Relaxed surfaces of CaYSiLi3N4 (C2/m)

Miller indices refer to the conventional cell with roughly a = 11.6 Å, b = 6.7 Å, c = 5.6 Å, beta = 90.3°. A slab's termination, or an adsorbate's site, needn't be the most stable one. Unless it was free, the lattice is the bulk crystal's, which may come from another functional.

A (221) slab (8 Ca, 24 Li, 32 N, 8 Si and 8 Y atoms), relaxed in r2SCAN:
80
Lattice="6.8249 0 0 -3.3621 12.517 0 0 0 24.5959" pbc="T T F"
Li 0.177 7.939 7.61
Li 1.649 1.263 7.714
Li 5.263 1.365 7.733
N 1.946 6.71 8.143
Si 3.423 7.615 8.119
N 4.889 6.701 8.159
N 3.484 0.52 8.267
Ca -1.665 11.054 8.298
Y 3.395 4.859 8.449
Ca -0.024 4.985 8.415
Y 1.655 11.138 8.382
N -0.015 0.233 8.485
N 1.974 3.066 8.639
N 3.415 9.244 8.555
N 4.91 3.128 8.689
N 0.094 9.561 8.769
Li 0.095 2.13 9.124
Si 3.423 2.065 9.09
Li -1.466 8.386 9.239
Li 1.566 8.367 9.344
Si 0.006 0.013 10.231
Li -0.051 12.492 10.199
Li 1.661 6.225 10.341
Li -1.641 6.279 10.317
N 1.962 11.509 10.63
N -1.914 11.542 10.709
N 3.453 5.381 10.849
N 3.442 1.833 10.903
Y 5.135 3.429 10.98
Ca 1.707 3.455 10.986
N -0.027 5.145 11.016
Y 3.441 9.751 11.012
Ca 0.003 9.874 11.041
N -0.042 1.563 11.123
N 1.991 7.907 11.315
N -1.925 7.941 11.352
Li 5.058 0.633 11.695
Li 1.73 0.718 11.689
Li 0.043 7.034 11.745
Si 3.423 6.927 11.763
Si 0 4.89 12.832
Li 3.38 4.783 12.851
Li 1.692 11.099 12.907
Li -1.635 11.184 12.901
N 5.348 3.876 13.244
N 1.431 3.91 13.28
N 3.465 10.254 13.473
Ca 3.42 1.943 13.555
Y -0.018 2.066 13.584
N 3.45 6.673 13.58
Y -1.713 8.388 13.616
Ca 1.716 8.362 13.61
N -0.03 6.436 13.747
N -0.02 9.985 13.693
N 5.336 0.275 13.887
N 1.461 0.309 13.966
Li 5.063 5.538 14.279
Li 1.762 5.593 14.255
Li 0.112 11.842 14.397
Si 3.417 11.804 14.365
Li 1.856 3.451 15.252
Li 4.889 3.431 15.356
Li 3.327 9.687 15.472
Si 0 9.753 15.506
N 3.329 2.256 15.827
N -1.488 8.689 15.907
N 0.008 2.573 16.041
N 1.449 8.752 15.957
Y 0.028 6.958 16.147
N 3.438 11.584 16.11
Y 1.768 0.68 16.214
Ca 3.447 6.832 16.181
Ca 5.088 0.763 16.298
N -0.061 11.298 16.328
N 5.359 5.116 16.437
Si 0 4.203 16.477
N 1.477 5.107 16.453
Li -1.84 10.453 16.862
Li 1.774 10.554 16.882
Li 3.246 3.878 16.986

A (221) slab (8 Ca, 24 Li, 32 N, 8 Si and 8 Y atoms), relaxed in r2SCAN with the first 40 atoms held:
80
Lattice="6.8249 0 0 -3.3621 12.517 0 0 0 26.8391" pbc="T T F"
Li 5.07 3.445 11.394
Li 1.737 3.514 11.37
Li 3.383 9.709 11.383
Si 0.016 9.753 11.386
N -1.488 8.717 11.811
N 1.47 8.757 11.853
N 0.022 2.603 12
Y 1.679 0.692 12.12
Ca 5.092 0.692 12.12
Y -0.002 6.95 12.12
Ca 3.411 6.95 12.12
N 3.46 11.575 12.065
N 3.361 2.326 12.175
N -0.026 11.298 12.241
N 5.351 5.143 12.388
N 1.484 5.184 12.43
Li 1.751 10.456 12.847
Si -0.02 4.148 12.854
Li 3.438 4.192 12.857
Li -1.741 10.387 12.87
Li -0.068 2.059 13.982
Si 3.39 2.103 13.985
Li -1.742 8.312 13.992
Li 1.75 8.381 13.969
N 1.886 1.067 14.41
N 4.844 1.107 14.452
N 0.034 7.47 14.598
N 0.009 3.924 14.664
Y 1.691 5.559 14.719
Ca 5.104 5.559 14.719
Y 0.01 11.817 14.719
Ca 3.423 11.817 14.719
N 3.348 3.648 14.839
N 3.373 7.193 14.774
N -1.462 10.01 14.986
N 1.496 10.051 15.028
Li 5.125 2.806 15.446
Li 1.633 2.737 15.469
Si -0.008 9.015 15.453
Li 3.45 9.059 15.456
Li 3.566 5.14 8.692
Li 1.661 11.002 8.87
Li -1.551 11.101 8.882
N 5.334 3.9 9.248
Si -0.015 4.81 9.216
N 1.449 3.891 9.257
N 3.502 10.254 9.428
Y -0.041 2.047 9.529
Ca 3.369 2.156 9.517
Ca 1.728 8.298 9.454
Y -1.788 8.369 9.528
N -0.008 9.968 9.631
N -0.02 6.439 9.654
N 1.469 0.347 9.829
N 5.353 0.285 9.779
N 3.485 6.763 9.842
Li 1.908 5.619 10.292
Si 3.439 11.791 10.258
Li 0.099 11.856 10.283
Li 4.965 5.583 10.401
Li 5.231 0.668 16.438
Li 1.462 0.632 16.547
Li -0.09 6.912 16.556
Si 3.395 6.976 16.581
N 1.902 5.904 17.01
N 3.348 12.005 16.997
N 4.843 5.965 17.06
N 0.017 8.8 17.208
N 0.029 12.329 17.185
Ca 0.002 4.095 17.322
Y 3.412 4.204 17.31
Y 1.796 10.399 17.311
N 3.331 8.513 17.411
Ca -1.719 10.469 17.385
Si 3.385 1.441 17.623
N 1.922 2.36 17.583
N 4.862 2.35 17.591
Li 1.559 7.667 17.957
Li -1.653 7.766 17.969
Li -0.196 1.111 18.147

A (100) slab (8 Ca, 24 Li, 32 N, 8 Si and 8 Y atoms), relaxed in r2SCAN:
80
Lattice="6.7988 0 0 0 11.0343 0 0 0 27.1362" pbc="T T F"
Ca 3.399 5.743 7.732
Ca 0 0.47 7.865
N 1.828 1.499 8.756
N 4.971 1.499 8.756
Li 1.504 3.411 8.806
Li 5.294 3.411 8.806
Li 1.731 8.947 8.782
Li 5.067 8.947 8.782
N 1.996 7.037 8.88
N 4.802 7.037 8.88
Li 0 7.536 9.319
Si 3.399 2.082 9.386
N 3.399 3.905 9.374
N 0 9.652 9.745
Li 0 2.121 9.792
Si 3.399 7.664 9.757
N 3.399 9.405 9.816
N 0 4.037 10.019
Y 1.635 5.561 10.579
Y 5.164 5.561 10.579
Y 1.761 11.019 10.585
Y 5.037 11.019 10.585
N 3.399 1.456 11.202
Li 3.399 3.383 11.471
N 3.399 6.882 11.452
N 0 7.125 11.466
Si 0 8.89 11.524
N 0 1.624 11.649
Si 0 3.395 11.696
Li 3.399 8.898 11.772
N 1.459 9.532 12.374
N 5.34 9.532 12.374
N 1.526 4.066 12.453
N 5.273 4.066 12.453
Li 1.752 2.088 12.595
Li 5.047 2.088 12.595
Li 1.655 7.573 12.646
Li 5.143 7.573 12.646
Ca 3.399 5.438 13.446
Ca 0 0.004 13.495
Ca 0 5.483 13.641
Ca 3.399 0.05 13.69
Li 1.752 3.399 14.541
Li 5.047 3.399 14.541
Li 1.655 8.948 14.49
Li 5.143 8.948 14.49
N 1.526 1.421 14.683
N 5.273 1.421 14.683
N 1.459 6.989 14.762
N 5.34 6.989 14.762
Si 0 2.092 15.441
Li 3.399 7.623 15.364
N 0 3.864 15.487
Si 0 7.631 15.612
Li 3.399 2.104 15.666
N 0 9.396 15.67
N 3.399 9.639 15.685
N 3.399 4.031 15.934
Y 1.761 5.502 16.551
Y 5.037 5.502 16.551
Y 1.635 10.96 16.557
Y 5.164 10.96 16.557
N 0 1.45 17.117
Li 0 3.366 17.344
N 3.399 7.117 17.32
N 0 6.87 17.392
Si 3.399 8.858 17.38
N 3.399 1.582 17.762
Si 3.399 3.405 17.751
Li 0 8.985 17.817
Li 1.504 2.077 18.331
Li 5.294 2.077 18.331
N 1.996 9.484 18.256
N 4.802 9.484 18.256
N 1.828 3.988 18.38
N 4.971 3.988 18.38
Li 1.731 7.575 18.354
Li 5.067 7.575 18.354
Ca 0 5.018 19.271
Ca 3.399 10.779 19.404

A (111) slab (12 Ca, 36 Li, 48 N, 12 Si and 12 Y atoms), relaxed in r2SCAN:
120
Lattice="6.8249 0 0 0.0765 16.1588 0 0 0 27.3773" pbc="T T F"
Ca 1.87 14.448 7.646
Li 5.14 15.911 7.613
Y 1.715 6.45 7.67
Li 5.212 8.297 7.79
Li 1.49 0.867 7.932
Li 1.972 9.093 7.927
N 0.29 7.959 8.136
N 3.318 16.065 8.124
N 3.423 7.576 8.229
N 0.075 15.561 8.23
Li 6.53 0.917 9.354
Si 3.369 1.042 9.386
N 1.897 2.158 9.361
N 5.473 10.075 9.353
N 1.594 10.186 9.444
N 4.842 2.122 9.457
Si 0.106 9.075 9.454
Li 3.685 9.083 9.46
Ca 6.757 3.693 9.674
N 1.944 5.647 9.672
Li 6.609 6.681 9.696
Ca 3.509 11.922 9.735
Si 6.785 14.727 9.74
Li 3.751 14.823 9.661
Si 3.56 6.711 9.766
Y 6.868 11.908 9.831
N 1.548 13.621 9.797
Y 3.392 3.851 9.857
N 4.919 5.59 9.961
N 5.368 13.601 9.952
N 3.398 0.131 11.049
N 3.451 7.849 11.141
N 0.114 8.18 11.07
N 6.8 15.908 11.124
Li 1.852 14.959 11.247
Li 1.681 6.763 11.343
Li 5.181 6.814 11.499
Li 5.162 14.793 11.503
Ca 1.613 1.541 11.6
Y 5.093 1.527 11.647
Y 1.834 9.641 11.634
Ca 5.207 9.671 11.682
Li 5.19 4.49 11.913
Li 5.122 12.511 11.949
Li 1.88 12.589 11.944
Li 1.548 4.339 12.047
N 3.4 3.522 12.163
N 0.12 11.576 12.174
N 6.752 3.157 12.261
N 3.472 11.228 12.274
N 1.932 5.769 13.354
N 4.899 5.766 13.42
N 5.436 13.816 13.395
N 1.569 13.855 13.421
Si 3.39 4.681 13.483
Si 0.079 12.752 13.501
Li 6.755 4.696 13.56
Li 3.563 12.77 13.578
Y 3.437 7.545 13.689
Ca 6.849 7.545 13.689
Ca 3.475 15.624 13.689
Y 6.887 15.624 13.689
Li 3.311 2.32 13.799
Li 0.118 10.394 13.817
Si 6.795 2.338 13.876
Si 3.484 10.409 13.895
N 5.305 1.235 13.956
N 1.437 1.274 13.982
N 1.974 9.324 13.957
N 4.941 9.322 14.023
N 3.401 3.862 15.103
N 0.121 11.933 15.117
N 6.753 3.514 15.203
N 3.473 11.569 15.214
Li 5.326 10.751 15.33
Li 4.993 2.501 15.433
Li 1.752 2.579 15.428
Li 1.684 10.6 15.465
Ca 1.666 5.419 15.696
Y 5.04 5.449 15.744
Y 1.78 13.564 15.73
Ca 5.26 13.55 15.777
Li 1.712 0.297 15.874
Li 1.693 8.276 15.878
Li 5.193 8.327 16.035
Li 5.021 0.131 16.131
N 3.422 7.241 16.237
N 6.76 6.91 16.308
N 3.475 14.959 16.328
N 0.15 15.341 16.254
N 1.505 1.489 17.425
N 1.954 9.5 17.417
Y 6.83 3.182 17.546
Y 3.481 11.239 17.52
Si 0.089 0.363 17.637
N 5.326 1.469 17.581
Ca 3.364 3.168 17.642
Si 3.314 8.379 17.611
Li 3.123 0.267 17.716
Li 0.264 8.409 17.681
N 4.929 9.444 17.705
Ca 0.116 11.397 17.704
N 5.28 4.904 17.933
Li 3.188 6.007 17.917
Si 6.768 6.015 17.923
N 2.032 12.968 17.921
N 1.401 5.015 18.025
N 4.976 12.932 18.016
Si 3.505 14.048 17.991
Li 0.344 14.173 18.023
N 3.451 7.514 19.148
N 6.875 15.688 19.147
N 6.583 7.131 19.241
N 3.632 15.184 19.254
Li 5.383 14.223 19.446
Li 4.901 5.997 19.451
Li 1.662 6.793 19.588
Ca 5.003 0.642 19.731
Y 5.158 8.64 19.707
Li 1.809 15.337 19.764
